Relaxed point defects in BaSc2Te4 (Pnma)

Each is one defect in a periodic cell, named by the atoms that it adds and removes. Nearby atoms may have rearranged, and its site needn't be the most stable one. Unless it was free, the lattice is the bulk crystal's, which may come from another functional.

Te in place of one Ba atom (Ba11Sc24Te49, charge +2), relaxed in r2SCAN+rVV10:
84
Lattice="0 -12.8519 0 -13.3499 0 0 0 0 -15.5946" pbc="T T T"
Te -11.693 -9.709 -15.16
Te -11.732 -5.363 -15.186
Te -11.692 -1.013 -15.161
Te -7.873 -9.697 -14.429
Te -7.848 -5.355 -14.432
Te -7.867 -1.008 -14.421
Sc -1.044 -9.62 -14.146
Sc -1.082 -5.357 -14.103
Sc -1.053 -1.087 -14.138
Sc -5.898 -11.773 -13.945
Sc -5.94 -7.517 -13.89
Sc -5.941 -3.195 -13.891
Te -3.978 -5.355 -13.296
Te -3.945 -9.673 -13.237
Te -3.942 -1.035 -13.244
Ba -10.18 -7.55 -12.962
Ba -10.183 -3.173 -12.971
Te -10.238 -11.832 -12.376
Te -0.084 -11.78 -12.279
Te -0.378 -7.502 -12.256
Te -0.369 -3.206 -12.258
Te -7.271 -11.769 -11.244
Te -7.069 -7.505 -11.16
Te -7.066 -3.192 -11.163
Ba -3.468 -11.784 -10.493
Ba -3.549 -7.489 -10.511
Ba -3.54 -3.22 -10.511
Te -10.583 -9.741 -10.163
Te -10.663 -5.348 -10.169
Te -10.56 -0.918 -10.205
Sc -12.676 -7.421 -9.56
Sc -12.696 -3.317 -9.553
Sc -12.68 -11.763 -9.419
Sc -7.683 -9.621 -9.25
Sc -7.755 -5.349 -9.331
Sc -7.655 -1.072 -9.252
Te -1.181 -9.613 -8.969
Te -1.157 -1.086 -8.973
Te -1.236 -5.365 -8.936
Te -5.023 -9.667 -8.227
Te -5.077 -5.354 -8.206
Te -5.004 -1.047 -8.219
Te -8.286 -11.78 -7.371
Te -8.341 -7.5 -7.427
Te -8.345 -3.189 -7.437
Te -12.158 -7.519 -6.718
Te -12.164 -3.2 -6.722
Te -12.166 -11.785 -6.629
Sc -5.598 -11.779 -6.266
Sc -5.61 -7.501 -6.298
Sc -5.612 -3.211 -6.299
Sc -0.75 -9.636 -6.083
Sc -0.736 -5.358 -6.07
Sc -0.752 -1.079 -6.085
Te -2.699 -11.78 -5.483
Te -2.716 -7.491 -5.502
Te -2.716 -3.22 -5.504
Ba -9.834 -9.637 -5.087
Ba -9.856 -5.353 -5.107
Ba -9.839 -1.075 -5.081
Te -6.318 -5.354 -4.457
Te -6.297 -9.629 -4.44
Te -6.299 -1.083 -4.44
Te -12.974 -9.639 -3.367
Te -12.974 -5.374 -3.367
Te -12.973 -1.094 -3.363
Ba -3.166 -9.636 -2.697
Ba -3.181 -5.359 -2.696
Ba -3.165 -1.073 -2.698
Te -9.384 -11.781 -2.321
Te -9.381 -7.501 -2.309
Te -9.388 -3.215 -2.3
Sc -7.431 -9.655 -1.692
Sc -7.429 -5.364 -1.692
Sc -7.438 -1.063 -1.699
Sc -12.269 -11.781 -1.504
Sc -12.247 -7.526 -1.495
Sc -12.264 -3.211 -1.499
Te -5.491 -11.785 -1.181
Te -5.502 -7.51 -1.139
Te -5.511 -3.203 -1.143
Te -1.627 -11.782 -0.409
Te -1.616 -7.506 -0.417
Te -1.618 -3.209 -0.417

Te in place of one Ba atom (Ba11Sc24Te49, charge -2), loosely relaxed in r2SCAN+rVV10:
84
Lattice="0 -12.8519 0 -13.3499 0 0 0 0 -15.5946" pbc="T T T"
Te -11.742 -1.035 -15.278
Te -11.741 -9.676 -15.225
Te -11.73 -5.361 -15.196
Te -7.892 -9.669 -14.473
Te -7.88 -5.35 -14.456
Te -7.877 -1.041 -14.474
Sc -1.11 -9.575 -14.191
Sc -1.093 -5.337 -14.118
Sc -1.075 -1.007 -14.146
Sc -5.996 -11.767 -13.883
Sc -5.973 -7.52 -13.93
Sc -5.96 -3.163 -13.923
Te -4.008 -9.613 -13.322
Te -3.987 -5.347 -13.296
Te -3.98 -1.056 -13.297
Ba -10.207 -7.675 -12.91
Ba -10.204 -3.128 -12.938
Te -0.673 -11.639 -12.334
Te -0.389 -7.477 -12.274
Te -0.381 -3.192 -12.276
Te -10.9 0 -11.822
Te -7.042 -7.49 -11.172
Te -7.046 -3.191 -11.162
Te -7.051 -11.777 -11.146
Ba -3.557 -11.762 -10.493
Ba -3.499 -7.507 -10.534
Ba -3.492 -3.201 -10.536
Te -10.63 -5.376 -10.188
Te -10.596 -9.532 -9.966
Sc -12.479 -11.782 -9.749
Sc -12.59 -7.52 -9.531
Sc -12.641 -3.315 -9.532
Te -10.433 -1.327 -9.472
Sc -7.728 -9.64 -9.321
Sc -7.741 -5.354 -9.325
Sc -7.549 -1.044 -9.26
Te -1.152 -9.654 -9.005
Te -1.106 -1.067 -9.038
Te -1.205 -5.377 -8.941
Te -5.018 -9.61 -8.198
Te -5.034 -5.347 -8.239
Te -4.918 -1.079 -8.151
Te -8.215 -11.757 -7.36
Te -8.264 -7.47 -7.386
Te -8.222 -3.237 -7.352
Te -12.171 -11.76 -6.742
Te -12.168 -7.473 -6.667
Te -12.174 -3.238 -6.66
Sc -5.55 -11.753 -6.274
Sc -5.577 -7.477 -6.304
Sc -5.545 -3.222 -6.277
Sc -0.716 -1.044 -6.154
Sc -0.727 -9.634 -6.145
Sc -0.736 -5.368 -6.082
Te -2.676 -11.766 -5.486
Te -2.699 -7.486 -5.484
Te -2.673 -3.203 -5.484
Ba -9.848 -9.634 -5.159
Ba -9.84 -5.353 -5.115
Ba -9.842 -1.055 -5.142
Te -6.287 -9.616 -4.446
Te -6.276 -5.351 -4.437
Te -6.28 -1.067 -4.448
Te -12.97 -9.63 -3.417
Te -12.973 -5.358 -3.371
Te -12.975 -1.067 -3.421
Ba -3.17 -9.617 -2.719
Ba -3.164 -5.327 -2.718
Ba -3.163 -1.06 -2.712
Te -9.378 -11.771 -2.379
Te -9.381 -7.498 -2.361
Te -9.383 -3.204 -2.357
Sc -7.425 -9.649 -1.695
Sc -7.434 -5.357 -1.708
Sc -7.425 -1.064 -1.693
Sc -12.274 -11.769 -1.54
Sc -12.266 -7.531 -1.501
Sc -12.287 -3.192 -1.511
Te -5.492 -11.775 -1.16
Te -5.501 -7.482 -1.182
Te -5.502 -3.216 -1.178
Te -1.644 -11.756 -0.497
Te -1.645 -7.439 -0.481
Te -1.636 -3.198 -0.439

Te in place of one Ba atom (Ba11Sc24Te49, charge -4), loosely relaxed in r2SCAN+rVV10:
84
Lattice="0 -12.8519 0 -13.3499 0 0 0 0 -15.5946" pbc="T T T"
Te -11.784 -9.693 -15.286
Te -11.778 -1.017 -15.275
Te -11.689 -5.363 -15.115
Te -7.856 -9.677 -14.513
Te -7.861 -1.027 -14.508
Te -7.949 -5.353 -14.421
Sc -1.123 -9.656 -14.17
Sc -1.124 -1.06 -14.173
Sc -1.063 -5.356 -14.095
Sc -5.972 -11.776 -13.868
Sc -6.004 -7.5 -13.922
Sc -6.003 -3.197 -13.925
Te -4.01 -9.614 -13.303
Te -3.987 -5.353 -13.283
Te -4.01 -1.094 -13.309
Ba -10.232 -2.742 -12.761
Ba -10.249 -8.01 -12.739
Te -0.682 -11.79 -12.369
Te -10.509 -11.705 -12.272
Te -0.393 -7.528 -12.258
Te -0.384 -3.185 -12.263
Te -7.033 -7.514 -11.153
Te -7.042 -3.205 -11.161
Te -6.955 -11.791 -11.112
Ba -3.504 -11.78 -10.493
Ba -3.472 -7.515 -10.507
Ba -3.464 -3.186 -10.51
Te -10.63 -5.354 -10.23
Sc -12.22 -11.758 -10.045
Te -10.55 -1.311 -9.599
Te -10.55 -9.373 -9.547
Sc -12.597 -7.461 -9.473
Sc -12.596 -3.237 -9.478
Sc -7.684 -9.646 -9.281
Sc -7.779 -5.357 -9.331
Sc -7.677 -1.078 -9.279
Te -1.09 -9.68 -9.045
Te -1.081 -1.017 -9.045
Te -1.213 -5.349 -8.922
Te -4.988 -9.626 -8.178
Te -5.045 -5.353 -8.244
Te -4.979 -1.089 -8.174
Te -8.21 -11.788 -7.358
Te -8.213 -7.448 -7.343
Te -8.221 -3.26 -7.346
Te -12.156 -11.784 -6.793
Te -12.216 -7.448 -6.596
Te -12.203 -3.271 -6.607
Sc -5.543 -11.788 -6.279
Sc -5.546 -7.475 -6.284
Sc -5.549 -3.239 -6.284
Sc -0.713 -9.672 -6.174
Sc -0.708 -1.048 -6.176
Sc -0.762 -5.359 -6.072
Te -2.677 -11.785 -5.477
Te -2.695 -7.515 -5.474
Te -2.696 -3.202 -5.477
Ba -9.875 -9.643 -5.202
Ba -9.874 -1.071 -5.195
Ba -9.844 -5.359 -5.1
Te -6.285 -9.634 -4.457
Te -6.288 -1.083 -4.454
Te -6.283 -5.358 -4.421
Te -12.988 -9.623 -3.425
Te -12.98 -1.102 -3.423
Te -12.98 -5.349 -3.344
Ba -3.172 -9.622 -2.716
Ba -3.166 -5.354 -2.715
Ba -3.17 -1.09 -2.717
Te -9.392 -11.787 -2.411
Te -9.386 -7.513 -2.363
Te -9.386 -3.208 -2.363
Sc -7.43 -9.662 -1.72
Sc -7.449 -5.366 -1.668
Sc -7.43 -1.07 -1.715
Sc -12.315 -11.788 -1.57
Sc -12.288 -7.5 -1.467
Sc -12.278 -3.22 -1.453
Te -5.491 -11.787 -1.175
Te -5.507 -7.487 -1.174
Te -5.505 -3.232 -1.174
Te -1.682 -11.785 -0.524
Te -1.659 -7.469 -0.443
Te -1.655 -3.25 -0.44

Te in place of one Ba atom (Ba11Sc24Te49, charge -1, atomic moments summing to 0.6 μB), relaxed in r2SCAN+rVV10:
84
Lattice="0 -12.8519 0 -13.3499 0 0 0 0 -15.5946" pbc="T T T"
Te -11.748 -1.056 -15.281
Te -11.717 -9.697 -15.211
Te -11.719 -5.361 -15.188
Te -7.874 -9.665 -14.465
Te -7.878 -1.036 -14.474
Te -7.875 -5.356 -14.443
Sc -1.063 -9.587 -14.189
Sc -1.092 -1.074 -14.193
Sc -1.077 -5.35 -14.11
Sc -5.985 -11.772 -13.899
Sc -5.953 -7.519 -13.928
Sc -5.962 -3.171 -13.93
Te -3.967 -9.655 -13.297
Te -3.975 -5.345 -13.297
Te -3.974 -1.056 -13.296
Ba -10.194 -7.658 -12.911
Ba -10.199 -3.108 -12.934
Te -0.534 -11.75 -12.322
Te -0.389 -7.495 -12.263
Te -0.363 -3.181 -12.27
Te -10.815 -12.634 -11.897
Te -7.092 -11.776 -11.161
Te -7.047 -7.489 -11.178
Te -7.051 -3.191 -11.169
Ba -3.55 -11.779 -10.488
Ba -3.519 -7.509 -10.536
Ba -3.5 -3.199 -10.532
Te -10.647 -5.369 -10.182
Te -10.6 -9.484 -9.925
Sc -12.471 -11.701 -9.65
Te -10.512 -1.292 -9.606
Sc -12.607 -7.504 -9.515
Sc -12.696 -3.36 -9.526
Sc -7.724 -9.627 -9.311
Sc -7.751 -5.356 -9.331
Sc -7.551 -1.043 -9.273
Te -1.165 -9.655 -8.993
Te -1.094 -1.049 -9.039
Te -1.242 -5.39 -8.932
Te -5.024 -9.619 -8.205
Te -5.047 -5.343 -8.236
Te -4.931 -1.076 -8.159
Te -8.232 -11.769 -7.378
Te -8.268 -7.466 -7.386
Te -8.264 -3.21 -7.39
Te -12.17 -11.758 -6.704
Te -12.178 -7.473 -6.655
Te -12.171 -3.224 -6.681
Sc -5.56 -11.754 -6.273
Sc -5.583 -7.479 -6.305
Sc -5.564 -3.222 -6.284
Sc -0.733 -1.047 -6.155
Sc -0.734 -9.63 -6.124
Sc -0.74 -5.366 -6.076
Te -2.683 -11.768 -5.488
Te -2.706 -7.487 -5.49
Te -2.687 -3.204 -5.495
Ba -9.839 -9.627 -5.147
Ba -9.84 -5.352 -5.116
Ba -9.837 -1.055 -5.122
Te -6.291 -1.069 -4.453
Te -6.294 -9.618 -4.448
Te -6.3 -5.346 -4.448
Te -12.968 -9.634 -3.404
Te -12.97 -5.365 -3.375
Te -12.979 -1.076 -3.427
Ba -3.171 -9.624 -2.718
Ba -3.175 -5.341 -2.726
Ba -3.165 -1.064 -2.718
Te -9.375 -11.771 -2.372
Te -9.381 -3.209 -2.351
Te -9.378 -7.496 -2.35
Sc -7.423 -9.647 -1.693
Sc -7.432 -5.354 -1.701
Sc -7.425 -1.063 -1.699
Sc -12.269 -11.785 -1.542
Sc -12.254 -7.534 -1.494
Sc -12.275 -3.203 -1.52
Te -5.489 -11.778 -1.165
Te -5.494 -7.484 -1.179
Te -5.499 -3.214 -1.18
Te -1.637 -11.764 -0.478
Te -1.635 -7.464 -0.459
Te -1.639 -3.23 -0.451

Te in place of one Ba atom (Ba11Sc24Te49, charge -3, atomic moments summing to 0.6 μB), relaxed in r2SCAN+rVV10:
84
Lattice="0 -12.8519 0 -13.3499 0 0 0 0 -15.5946" pbc="T T T"
Te -11.768 -9.667 -15.304
Te -11.766 -1.047 -15.297
Te -11.69 -5.364 -15.125
Te -7.86 -9.666 -14.507
Te -7.862 -1.037 -14.502
Te -7.936 -5.353 -14.412
Sc -1.098 -9.624 -14.177
Sc -1.099 -1.086 -14.177
Sc -1.054 -5.355 -14.091
Sc -5.989 -11.772 -13.879
Sc -5.989 -7.497 -13.918
Sc -5.99 -3.198 -13.916
Te -3.994 -9.632 -13.296
Te -3.977 -5.355 -13.282
Te -3.996 -1.071 -13.297
Ba -10.235 -7.931 -12.77
Ba -10.229 -2.813 -12.787
Te -0.552 -11.783 -12.372
Te -10.645 -11.739 -12.317
Te -0.379 -7.525 -12.253
Te -0.377 -3.186 -12.257
Te -7.036 -7.51 -11.153
Te -7.04 -3.202 -11.156
Te -7.091 -11.779 -11.137
Ba -3.528 -11.781 -10.51
Ba -3.473 -7.517 -10.506
Ba -3.472 -3.188 -10.51
Te -10.631 -5.355 -10.215
Sc -12.259 -11.77 -9.911
Te -10.551 -9.395 -9.573
Te -10.557 -1.306 -9.614
Sc -12.597 -7.462 -9.468
Sc -12.599 -3.241 -9.473
Sc -7.685 -9.63 -9.264
Sc -7.766 -5.355 -9.323
Sc -7.691 -1.081 -9.271
Te -1.09 -9.693 -9.045
Te -1.09 -1.01 -9.043
Te -1.212 -5.349 -8.926
Te -4.984 -9.634 -8.188
Te -5.037 -5.356 -8.24
Te -4.99 -1.08 -8.193
Te -8.213 -11.784 -7.355
Te -8.22 -7.449 -7.342
Te -8.226 -3.256 -7.346
Te -12.158 -11.784 -6.775
Te -12.215 -7.452 -6.601
Te -12.204 -3.266 -6.609
Sc -5.547 -11.786 -6.281
Sc -5.549 -7.479 -6.287
Sc -5.553 -3.235 -6.288
Sc -0.72 -9.671 -6.167
Sc -0.715 -1.051 -6.167
Sc -0.764 -5.358 -6.075
Te -2.678 -11.786 -5.48
Te -2.696 -7.514 -5.478
Te -2.698 -3.197 -5.483
Ba -9.868 -9.644 -5.192
Ba -9.868 -1.07 -5.186
Ba -9.846 -5.357 -5.105
Te -6.286 -9.633 -4.455
Te -6.284 -1.083 -4.453
Te -6.284 -5.358 -4.426
Te -12.988 -9.627 -3.424
Te -12.984 -5.355 -3.355
Te -12.98 -1.099 -3.422
Ba -3.168 -9.631 -2.713
Ba -3.174 -5.353 -2.719
Ba -3.166 -1.081 -2.713
Te -9.387 -11.786 -2.402
Te -9.382 -7.507 -2.363
Te -9.382 -3.212 -2.36
Sc -7.427 -9.66 -1.72
Sc -7.441 -5.366 -1.669
Sc -7.426 -1.073 -1.716
Sc -12.304 -11.788 -1.573
Sc -12.279 -7.491 -1.49
Sc -12.274 -3.231 -1.482
Te -5.492 -11.786 -1.165
Te -5.502 -7.491 -1.171
Te -5.498 -3.228 -1.166
Te -1.665 -11.783 -0.494
Te -1.651 -7.465 -0.442
Te -1.648 -3.247 -0.44

Te in place of one Sc atom (Ba12Sc23Te49, charge +1), relaxed in r2SCAN+rVV10:
84
Lattice="0 -12.8519 0 -13.3499 0 0 0 0 -15.5946" pbc="T T T"
Te -11.761 -9.61 -15.174
Te -11.761 -1.099 -15.176
Te -11.712 -5.355 -15.132
Te -7.86 -9.632 -14.459
Te -7.849 -5.349 -14.452
Te -7.858 -1.064 -14.463
Sc -1.103 -9.597 -14.059
Sc -1.101 -5.35 -14.087
Sc -1.102 -1.108 -14.056
Sc -5.935 -11.767 -13.9
Sc -5.931 -7.483 -13.887
Sc -5.928 -3.204 -13.889
Te -3.962 -9.64 -13.285
Te -3.967 -5.35 -13.262
Te -3.965 -1.059 -13.287
Ba -10.183 -11.781 -12.91
Ba -10.151 -7.497 -12.869
Ba -10.137 -3.208 -12.873
Te -0.376 -11.777 -12.248
Te -0.359 -7.488 -12.236
Te -0.352 -3.211 -12.234
Te -7.05 -11.779 -11.173
Te -7.033 -7.499 -11.162
Te -7.028 -3.207 -11.16
Ba -3.514 -11.779 -10.488
Ba -3.501 -7.497 -10.483
Ba -3.499 -3.211 -10.482
Te -10.63 -9.645 -10.117
Te -10.624 -5.352 -10.102
Te -10.629 -1.063 -10.115
Sc -12.593 -11.777 -9.517
Sc -12.584 -7.495 -9.503
Sc -12.582 -3.205 -9.502
Sc -7.731 -9.642 -9.311
Sc -7.721 -5.355 -9.309
Sc -7.73 -1.066 -9.311
Te -1.17 -9.636 -8.973
Te -1.157 -5.353 -8.96
Te -1.17 -1.065 -8.974
Te -5.04 -9.642 -8.205
Te -5.029 -5.358 -8.206
Te -5.039 -1.07 -8.206
Te -8.295 -11.781 -7.406
Te -8.294 -7.491 -7.412
Te -8.294 -3.218 -7.413
Te -12.177 -11.785 -6.64
Te -12.182 -7.51 -6.645
Te -12.191 -3.215 -6.633
Sc -5.607 -11.783 -6.299
Sc -5.606 -7.495 -6.302
Sc -5.605 -3.22 -6.303
Sc -0.774 -9.662 -6.142
Sc -0.76 -5.369 -6.104
Sc -0.777 -1.06 -6.143
Te -2.707 -11.782 -5.464
Te -2.71 -7.505 -5.483
Te -2.708 -3.214 -5.491
Ba -9.816 -9.625 -5.158
Ba -9.817 -1.091 -5.161
Ba -9.835 -5.356 -5.129
Te -6.298 -9.636 -4.447
Te -6.302 -5.358 -4.446
Te -6.299 -1.083 -4.449
Te -12.976 -9.529 -3.388
Te -12.978 -5.356 -3.362
Te -12.972 -1.186 -3.395
Ba -3.196 -9.614 -2.703
Ba -3.175 -5.354 -2.702
Ba -3.193 -1.093 -2.708
Te -9.294 -11.785 -2.414
Te -9.388 -7.493 -2.328
Te -9.388 -3.223 -2.327
Sc -7.411 -9.603 -1.713
Sc -7.43 -5.365 -1.72
Sc -7.408 -1.122 -1.715
Te -12.301 -11.782 -1.603
Sc -12.269 -7.43 -1.462
Sc -12.267 -3.281 -1.456
Te -5.492 -11.784 -1.156
Te -5.491 -7.487 -1.144
Te -5.493 -3.23 -1.147
Te -1.654 -11.779 -0.441
Te -1.635 -7.476 -0.405
Te -1.637 -3.227 -0.408

Te in place of one Sc atom (Ba12Sc23Te49, charge -1), relaxed in r2SCAN+rVV10:
84
Lattice="0 -12.8519 0 -13.3499 0 0 0 0 -15.5946" pbc="T T T"
Te -11.755 -9.651 -15.202
Te -11.76 -5.359 -15.188
Te -11.758 -1.064 -15.2
Te -7.904 -9.659 -14.435
Te -7.863 -5.353 -14.446
Te -7.9 -1.044 -14.43
Sc -1.141 -9.646 -14.182
Sc -1.143 -1.056 -14.181
Sc -1.104 -5.353 -14.086
Sc -5.962 -11.769 -13.881
Sc -5.953 -7.507 -13.886
Sc -5.954 -3.189 -13.882
Te -4.012 -9.625 -13.284
Te -4.014 -1.075 -13.285
Te -3.995 -5.354 -13.249
Ba -10.205 -7.482 -12.978
Ba -10.208 -3.231 -12.98
Ba -10.38 -11.779 -12.793
Te -0.67 -11.775 -12.477
Te -0.38 -7.51 -12.26
Te -0.379 -3.192 -12.262
Te -7.045 -3.212 -11.152
Te -7.05 -11.778 -11.14
Te -7.038 -7.5 -11.147
Ba -3.479 -11.78 -10.493
Ba -3.464 -7.519 -10.492
Ba -3.466 -3.178 -10.496
Te -10.618 -5.358 -10.155
Te -10.47 -9.44 -10.096
Te -10.466 -1.271 -10.101
Te -12.137 -11.786 -9.67
Sc -12.613 -7.464 -9.514
Sc -12.613 -3.246 -9.513
Sc -7.63 -9.634 -9.257
Sc -7.732 -5.356 -9.298
Sc -7.628 -1.074 -9.258
Te -1.02 -9.724 -8.976
Te -1.025 -0.99 -8.978
Te -1.188 -5.35 -8.935
Te -4.959 -9.641 -8.171
Te -5.031 -5.356 -8.223
Te -4.959 -1.069 -8.171
Te -8.318 -11.781 -7.397
Te -8.259 -7.488 -7.371
Te -8.258 -3.219 -7.374
Te -12.167 -7.484 -6.655
Te -12.161 -3.224 -6.655
Te -12.211 -11.786 -6.254
Sc -5.608 -11.782 -6.269
Sc -5.568 -7.486 -6.283
Sc -5.566 -3.229 -6.283
Sc -0.725 -9.678 -6.071
Sc -0.731 -5.351 -6.075
Sc -0.724 -1.029 -6.07
Te -2.745 -11.779 -5.457
Te -2.693 -7.495 -5.48
Te -2.697 -3.211 -5.478
Ba -9.864 -9.628 -5.094
Ba -9.85 -5.354 -5.111
Ba -9.857 -1.084 -5.092
Te -6.308 -9.632 -4.436
Te -6.3 -5.356 -4.432
Te -6.309 -1.085 -4.436
Te -12.981 -5.358 -3.359
Te -13.001 -9.585 -3.317
Te -13.002 -1.137 -3.318
Ba -3.191 -9.622 -2.701
Ba -3.191 -5.35 -2.71
Ba -3.191 -1.085 -2.699
Te -9.403 -11.786 -2.32
Te -9.402 -7.494 -2.312
Te -9.404 -3.223 -2.305
Sc -7.451 -9.656 -1.698
Sc -7.444 -5.367 -1.709
Sc -7.449 -1.076 -1.694
Sc -12.31 -11.783 -1.527
Sc -12.312 -7.494 -1.494
Sc -12.311 -3.222 -1.492
Te -5.525 -11.785 -1.144
Te -5.531 -7.506 -1.146
Te -5.53 -3.216 -1.142
Te -1.673 -11.779 -0.547
Te -1.673 -7.457 -0.44
Te -1.675 -3.247 -0.433

Te in place of one Sc atom (Ba12Sc23Te49, charge -3), loosely relaxed in r2SCAN+rVV10:
84
Lattice="0 -12.8519 0 -13.3499 0 0 0 0 -15.5946" pbc="T T T"
Te -11.739 -9.654 -15.2
Te -11.78 -5.357 -15.237
Te -11.739 -1.06 -15.199
Te -7.817 -5.351 -14.471
Te -7.861 -9.642 -14.448
Te -7.86 -1.058 -14.448
Sc -1.086 -9.707 -14.071
Sc -1.119 -5.353 -14.102
Sc -1.088 -1.002 -14.073
Sc -5.928 -11.775 -13.846
Sc -5.927 -7.512 -13.844
Sc -5.929 -3.187 -13.843
Te -3.972 -9.646 -13.252
Te -3.981 -5.352 -13.255
Te -3.974 -1.06 -13.254
Ba -10.174 -7.432 -13.069
Ba -10.175 -3.279 -13.066
Ba -10.222 -11.785 -12.89
Te -0.417 -11.781 -12.288
Te -0.417 -7.478 -12.268
Te -0.415 -3.228 -12.27
Te -6.982 -11.782 -11.154
Te -7.023 -7.505 -11.144
Te -7.03 -3.207 -11.144
Ba -3.383 -11.783 -10.416
Ba -3.508 -7.522 -10.448
Ba -3.514 -3.189 -10.449
Te -10.501 -9.003 -10.153
Te -10.672 -5.359 -10.188
Te -10.512 -1.706 -10.156
Te -10.857 -11.78 -9.717
Sc -12.749 -7.42 -9.485
Sc -12.753 -3.293 -9.486
Sc -7.875 -9.713 -9.289
Sc -7.801 -5.358 -9.313
Sc -7.88 -0.994 -9.29
Te -1.142 -9.604 -8.971
Te -1.149 -1.115 -8.969
Te -1.32 -5.355 -8.88
Te -5.096 -9.65 -8.21
Te -5.095 -5.357 -8.205
Te -5.102 -1.064 -8.211
Te -8.292 -7.494 -7.35
Te -8.291 -3.216 -7.355
Te -8.219 -11.778 -7.201
Te -12.189 -7.466 -6.631
Te -12.185 -3.247 -6.632
Te -12.219 -11.784 -6.421
Sc -5.586 -7.508 -6.29
Sc -5.586 -3.205 -6.29
Sc -5.534 -11.782 -6.247
Sc -0.738 -9.674 -6.173
Sc -0.737 -1.037 -6.174
Sc -0.768 -5.355 -6.057
Te -2.705 -11.78 -5.446
Te -2.723 -7.493 -5.434
Te -2.726 -3.215 -5.435
Ba -9.897 -9.63 -5.097
Ba -9.856 -5.353 -5.118
Ba -9.897 -1.079 -5.096
Te -6.3 -9.624 -4.41
Te -6.303 -5.357 -4.426
Te -6.302 -1.088 -4.412
Te -13.008 -9.62 -3.345
Te -12.984 -5.356 -3.35
Te -13.012 -1.097 -3.345
Ba -3.178 -9.632 -2.692
Ba -3.183 -5.353 -2.661
Ba -3.18 -1.076 -2.693
Te -9.394 -11.785 -2.318
Te -9.4 -7.495 -2.308
Te -9.401 -3.22 -2.308
Sc -7.428 -9.648 -1.712
Sc -7.421 -5.363 -1.732
Sc -7.427 -1.078 -1.711
Sc -12.308 -11.782 -1.527
Sc -12.332 -7.527 -1.513
Sc -12.33 -3.185 -1.512
Te -5.505 -11.786 -1.132
Te -5.506 -7.506 -1.127
Te -5.505 -3.215 -1.126
Te -1.66 -11.781 -0.465
Te -1.664 -7.512 -0.411
Te -1.665 -3.197 -0.41

Ba in place of one Te atom (Ba13Sc24Te47, charge +2), relaxed in r2SCAN+rVV10:
84
Lattice="0 -12.8519 0 -13.3499 0 0 0 0 -15.5946" pbc="T T T"
Te -11.753 -9.628 -15.182
Te -11.741 -5.359 -15.182
Te -11.754 -1.083 -15.18
Te -7.824 -5.354 -14.514
Te -7.827 -9.615 -14.418
Te -7.834 -1.085 -14.419
Sc -1.089 -9.63 -14.074
Sc -1.07 -5.352 -14.074
Sc -1.091 -1.076 -14.075
Sc -5.841 -7.466 -14.029
Sc -5.847 -3.23 -14.031
Sc -5.934 -11.778 -13.881
Te -3.926 -5.349 -13.275
Te -3.983 -9.641 -13.247
Te -3.988 -1.063 -13.244
Ba -10.19 -11.784 -12.976
Ba -10.183 -7.478 -12.959
Ba -10.187 -3.235 -12.964
Te -0.366 -11.779 -12.22
Te -0.369 -7.503 -12.213
Te -0.373 -3.199 -12.211
Te -6.957 -7.204 -11.334
Te -6.963 -3.512 -11.342
Te -7.167 -11.778 -11.036
Ba -3.498 -11.778 -10.489
Ba -3.497 -7.51 -10.455
Ba -3.503 -3.201 -10.455
Te -10.657 -5.355 -10.151
Te -10.582 -9.644 -10.106
Te -10.578 -1.065 -10.114
Sc -7.692 -9.176 -9.689
Sc -7.683 -1.538 -9.697
Sc -12.627 -11.783 -9.533
Sc -12.618 -7.461 -9.505
Sc -12.616 -3.244 -9.504
Sc -7.804 -5.359 -9.237
Te -1.172 -9.656 -8.912
Te -1.196 -5.351 -8.936
Te -1.176 -1.052 -8.913
Te -5.278 -9.769 -8.202
Te -5.077 -5.356 -8.203
Te -5.276 -0.942 -8.202
Ba -8.709 -11.798 -7.877
Te -8.377 -7.578 -7.39
Te -8.374 -3.122 -7.394
Te -11.966 -11.785 -6.654
Te -12.16 -7.448 -6.651
Te -12.161 -3.261 -6.649
Sc -5.666 -7.488 -6.31
Sc -5.664 -3.221 -6.311
Sc -5.189 -11.779 -6.108
Sc -0.678 -9.533 -6.082
Sc -0.798 -5.356 -6.08
Sc -0.677 -1.176 -6.084
Te -2.758 -7.528 -5.508
Te -2.755 -3.179 -5.506
Te -2.505 -11.779 -5.41
Ba -9.816 -5.352 -5.117
Ba -9.987 -9.477 -4.837
Ba -9.993 -1.235 -4.826
Te -6.448 -9.744 -4.532
Te -6.325 -5.352 -4.467
Te -6.46 -0.963 -4.538
Te -12.988 -5.358 -3.37
Te -13.051 -9.636 -3.322
Te -13.054 -1.082 -3.318
Ba -3.19 -9.637 -2.663
Ba -3.161 -5.353 -2.71
Ba -3.19 -1.07 -2.662
Te -9.436 -11.783 -2.27
Te -9.413 -7.46 -2.223
Te -9.412 -3.255 -2.216
Sc -7.47 -9.662 -1.677
Sc -7.425 -5.363 -1.741
Sc -7.465 -1.056 -1.677
Sc -12.339 -11.783 -1.451
Sc -12.337 -7.478 -1.478
Sc -12.335 -3.237 -1.475
Te -5.514 -7.525 -1.274
Te -5.512 -3.193 -1.277
Te -5.524 -11.782 -1.144
Te -1.674 -11.779 -0.37
Te -1.668 -7.491 -0.383
Te -1.667 -3.218 -0.384
